Relaxed structures: NiAl(110) on C-ended W2C(110) (ζ-Fe2N structure)

The metal film is strained to fit the substrate, and the learned potential PET-MAD placed it. DFT then relaxed the substrate's upper half and the film's two nearest planes, with the rest of the film rigid.

The substrate's slab alone (36 C and 72 W atoms), relaxed in r2SCAN+rVV10:
108
Lattice="0 -5.1952 0 23.0364 0 0 0 0 29.181" pbc="T T F"
C 3.2 -4.058 5.502
C 10.879 -4.058 5.502
C 18.558 -4.058 5.502
C 7.039 -3.735 5.5
C 14.717 -3.735 5.5
C 22.396 -3.735 5.5
W 5.256 -4.722 5.756
W 12.934 -4.722 5.756
W 20.613 -4.722 5.756
W 1.415 -3.071 5.757
W 9.094 -3.071 5.757
W 16.772 -3.071 5.757
W 6.268 -2.126 6.525
W 13.947 -2.126 6.525
W 21.626 -2.126 6.525
W 2.428 -0.471 6.526
W 10.107 -0.471 6.526
W 17.786 -0.471 6.526
W 0.01 -4.768 7.279
W 7.689 -4.768 7.279
W 15.368 -4.768 7.279
W 3.85 -3.025 7.279
W 11.529 -3.025 7.279
W 19.208 -3.025 7.279
W 1.103 -2.272 8.242
W 8.781 -2.272 8.242
W 16.46 -2.272 8.242
W 4.942 -0.327 8.243
W 12.62 -0.327 8.243
W 20.299 -0.327 8.243
C 3.019 -1.313 8.284
C 6.859 -1.285 8.284
C 10.698 -1.313 8.284
C 14.537 -1.285 8.284
C 18.377 -1.313 8.284
C 22.216 -1.285 8.284
W 2.243 -4.761 9.183
W 9.921 -4.761 9.183
W 17.6 -4.761 9.183
W 6.082 -3.032 9.182
W 13.761 -3.032 9.182
W 21.44 -3.032 9.182
W 3.537 -2.176 10.085
W 11.216 -2.176 10.085
W 18.895 -2.176 10.085
W 7.377 -0.422 10.085
W 15.056 -0.422 10.085
W 22.734 -0.422 10.085
W 4.704 -4.753 11.029
W 12.383 -4.753 11.029
W 20.061 -4.753 11.029
C 2.792 -3.893 11.03
C 6.632 -3.9 11.03
C 10.471 -3.893 11.03
C 14.311 -3.9 11.03
C 18.15 -3.893 11.03
C 21.99 -3.9 11.03
W 0.864 -3.04 11.029
W 8.543 -3.04 11.029
W 16.222 -3.04 11.029
W 5.869 -2.195 12.014
W 13.548 -2.195 12.014
W 21.227 -2.195 12.014
C 0.124 -1.329 11.959
C 3.963 -1.269 11.959
C 7.803 -1.329 11.959
C 11.642 -1.269 11.959
C 15.482 -1.329 11.959
C 19.321 -1.269 11.959
W 2.03 -0.403 12.014
W 9.708 -0.403 12.014
W 17.387 -0.403 12.014
W 7.102 -4.774 12.895
W 14.781 -4.774 12.895
W 22.46 -4.774 12.895
W 3.263 -3.019 12.896
W 10.942 -3.019 12.896
W 18.62 -3.019 12.896
W 0.534 -2.229 13.842
W 8.213 -2.229 13.842
W 15.892 -2.229 13.842
W 4.374 -0.369 13.843
W 12.053 -0.369 13.843
W 19.731 -0.369 13.843
W 1.723 -4.731 14.611
W 9.402 -4.731 14.611
W 17.08 -4.731 14.611
W 5.562 -3.062 14.611
W 13.241 -3.062 14.611
W 20.92 -3.062 14.611
C 3.64 -3.89 14.906
C 7.479 -3.903 14.906
C 11.318 -3.89 14.906
C 15.158 -3.903 14.906
C 18.997 -3.89 14.906
C 22.837 -3.903 14.906
W 3.026 -2.02 15.45
W 10.705 -2.02 15.45
W 18.384 -2.02 15.45
W 6.865 -0.578 15.45
W 14.544 -0.578 15.45
W 22.223 -0.578 15.45
C 4.967 -1.386 15.754
C 12.646 -1.386 15.754
C 20.325 -1.386 15.754
C 1.128 -1.213 15.754
C 8.806 -1.213 15.754
C 16.485 -1.213 15.754

The strained film alone (40 Al and 40 Ni atoms), relaxed in r2SCAN+rVV10:
80
Lattice="0 -5.1952 0 23.0364 0 0 0 0 29.181" pbc="T T F"
Al 14.629 -4.901 17.971
Al 7.718 -4.382 17.971
Al 0.807 -3.862 17.971
Al 16.933 -3.343 17.971
Al 10.022 -2.823 17.971
Al 3.111 -2.304 17.971
Al 19.236 -1.784 17.971
Al 12.325 -1.265 17.971
Al 5.415 -0.745 17.971
Al 21.54 -0.226 17.971
Ni 3.111 -4.902 18.103
Ni 19.236 -4.382 18.103
Ni 12.325 -3.862 18.103
Ni 5.415 -3.343 18.103
Ni 21.54 -2.823 18.103
Ni 14.629 -2.304 18.103
Ni 7.718 -1.784 18.103
Ni 0.807 -1.265 18.103
Ni 16.933 -0.745 18.103
Ni 10.022 -0.226 18.103
Al 18.085 -5.162 20.038
Al 11.174 -4.642 20.038
Al 4.263 -4.122 20.038
Al 20.388 -3.603 20.038
Al 13.477 -3.083 20.038
Al 6.566 -2.564 20.038
Al 22.692 -2.044 20.038
Al 15.781 -1.525 20.038
Al 8.87 -1.005 20.038
Al 1.959 -0.486 20.038
Ni 6.566 -5.161 20.062
Ni 22.692 -4.642 20.062
Ni 15.781 -4.122 20.062
Ni 8.87 -3.603 20.062
Ni 1.959 -3.083 20.062
Ni 18.085 -2.564 20.062
Ni 11.174 -2.044 20.062
Ni 4.263 -1.525 20.062
Ni 20.388 -1.005 20.062
Ni 13.477 -0.486 20.062
Ni 3.112 -4.902 22.064
Al 14.63 -4.902 22.064
Al 7.719 -4.383 22.064
Ni 19.237 -4.383 22.064
Al 0.808 -3.863 22.064
Ni 12.326 -3.863 22.064
Ni 5.415 -3.344 22.064
Al 16.933 -3.344 22.064
Al 10.023 -2.824 22.064
Ni 21.541 -2.824 22.064
Al 3.112 -2.305 22.064
Ni 14.63 -2.305 22.064
Ni 7.719 -1.785 22.064
Al 19.237 -1.785 22.064
Ni 0.808 -1.266 22.064
Al 12.326 -1.266 22.064
Al 5.415 -0.746 22.064
Ni 16.933 -0.746 22.064
Ni 10.023 -0.227 22.064
Al 21.541 -0.227 22.064
Ni 6.567 -5.162 24.084
Al 18.085 -5.162 24.084
Al 11.174 -4.643 24.084
Ni 22.692 -4.643 24.084
Al 4.263 -4.123 24.084
Ni 15.782 -4.123 24.084
Ni 8.871 -3.603 24.084
Al 20.389 -3.603 24.084
Ni 1.96 -3.084 24.084
Al 13.478 -3.084 24.084
Al 6.567 -2.564 24.084
Ni 18.085 -2.564 24.084
Ni 11.174 -2.045 24.084
Al 22.692 -2.045 24.084
Ni 4.263 -1.525 24.084
Al 15.782 -1.525 24.084
Al 8.871 -1.006 24.084
Ni 20.389 -1.006 24.084
Al 1.96 -0.486 24.084
Ni 13.478 -0.486 24.084
